Relaxed crystal structures

LiMnCrF6 (P-421m), relaxed in r2SCAN+U:
{"group": "P-42_1m", "cell": {"a": 4.665, "c": 9.45}, "sites": [["Mn", "2c", 0, 0.5, 0.0812], ["Cr", "2c", 0, 0.5, 0.4224], ["Li", "2c", 0, 0.5, 0.7575], ["F", "4e", 0.3059, 0.8059, 0.0959], ["F", "4e", 0.2954, 0.7954, 0.4275], ["F", "4e", 0.3052, 0.8052, 0.7213]]}

Li2MnCr2F10 (P42nm), relaxed in r2SCAN+U:
{"group": "P4_2nm", "cell": {"a": 4.66, "c": 15.348}, "sites": [["Mn", "2a", 0, 0, 0.998], ["Cr", "2a", 0, 0, 0.2004], ["Cr", "2a", 0, 0, 0.3974], ["Li", "2a", 0, 0, 0.6106], ["Li", "2a", 0, 0, 0.7907], ["F", "4c", 0.3128, 0.3128, 0.9914], ["F", "4c", 0.2883, 0.2883, 0.2014], ["F", "4c", 0.2897, 0.2897, 0.3945], ["F", "4c", 0.305, 0.305, 0.6083], ["F", "4c", 0.3106, 0.3106, 0.7996]]}

NaPdCrF6 (P42nm), relaxed in r2SCAN+U:
{"group": "P4_2nm", "cell": {"a": 4.879, "c": 9.7}, "sites": [["Na", "2a", 0, 0, 0.992], ["Pd", "2a", 0, 0, 0.3209], ["Cr", "2a", 0, 0, 0.6581], ["F", "4c", 0.3177, 0.3177, 0.0085], ["F", "4c", 0.313, 0.313, 0.3047], ["F", "4c", 0.2781, 0.2781, 0.6588]]}

CsMnCrF6 (P4122), relaxed in r2SCAN+U:
{"group": "P4_122", "cell": {"a": 7.482, "c": 10.523}, "sites": [["Cs", "4c", 0.243, 0.243, 0.375], ["Mn", "4a", 0, 0.2438, 0], ["Cr", "4b", 0.5, 0.2555, 0], ["F", "4c", 0.961, 0.961, 0.375], ["F", "4c", 0.5585, 0.5585, 0.375], ["F", "8d", 0.7346, 0.2629, 0.9305], ["F", "8d", 0.9275, 0.4434, 0.132]]}

LiMnCrF6 (P42nm), relaxed in HSE06:
{"group": "P4_2nm", "cell": {"a": 4.732, "c": 9.311}, "sites": [["Li", "2a", 0, 0, 0.989], ["Mn", "2a", 0, 0, 0.3187], ["Cr", "2a", 0, 0, 0.6552], ["F", "4c", 0.308, 0.308, 0.0028], ["F", "4c", 0.3131, 0.3131, 0.3107], ["F", "4c", 0.2862, 0.2862, 0.6521]]}
